Relaxed structures: GaS on arsenene

In the stack, the two sheets are strained by up to about 3% to share a cell.

The stack (As14Ga14S14), relaxed in r2SCAN+rVV10:
42
Lattice="9.4432 0 0 -4.7216 8.1781 0 0 0 23.6088" pbc="T T F"
As 0 -0.001 7.004
As 6.069 1.168 6.999
As 2.7 2.338 6.999
As -0.675 3.502 6.999
As 5.398 4.673 7
As 2.025 5.843 6.999
As -1.351 7.012 7
As 4.047 0.781 8.38
As 0.679 1.948 8.377
As 6.745 3.112 8.379
As 3.375 4.286 8.376
As -0.002 5.451 8.37
As -3.373 6.618 8.381
As 2.695 7.791 8.379
S 5.707 0.949 12.008
S -0.37 2.119 12.014
S 3.008 3.28 12.013
S 6.38 4.456 12.01
S 0.313 5.625 12.021
S 3.684 6.789 12.009
S -2.389 7.959 12.009
Ga 0.307 0.17 13.091
Ga 3.682 1.332 13.092
Ga 7.05 2.508 13.093
Ga 0.986 3.675 13.095
Ga 4.357 4.843 13.091
Ga -1.713 6.012 13.092
Ga 1.663 7.184 13.093
Ga 0.308 0.17 15.529
Ga 3.682 1.335 15.53
Ga 7.053 2.508 15.53
Ga 0.985 3.675 15.531
Ga 4.358 4.843 15.529
Ga -1.713 6.013 15.529
Ga 1.661 7.181 15.531
S 5.707 0.948 16.61
S -0.365 2.118 16.609
S 3.008 3.286 16.608
S 6.382 4.455 16.608
S 0.31 5.622 16.608
S 3.683 6.79 16.608
S -2.39 7.958 16.609
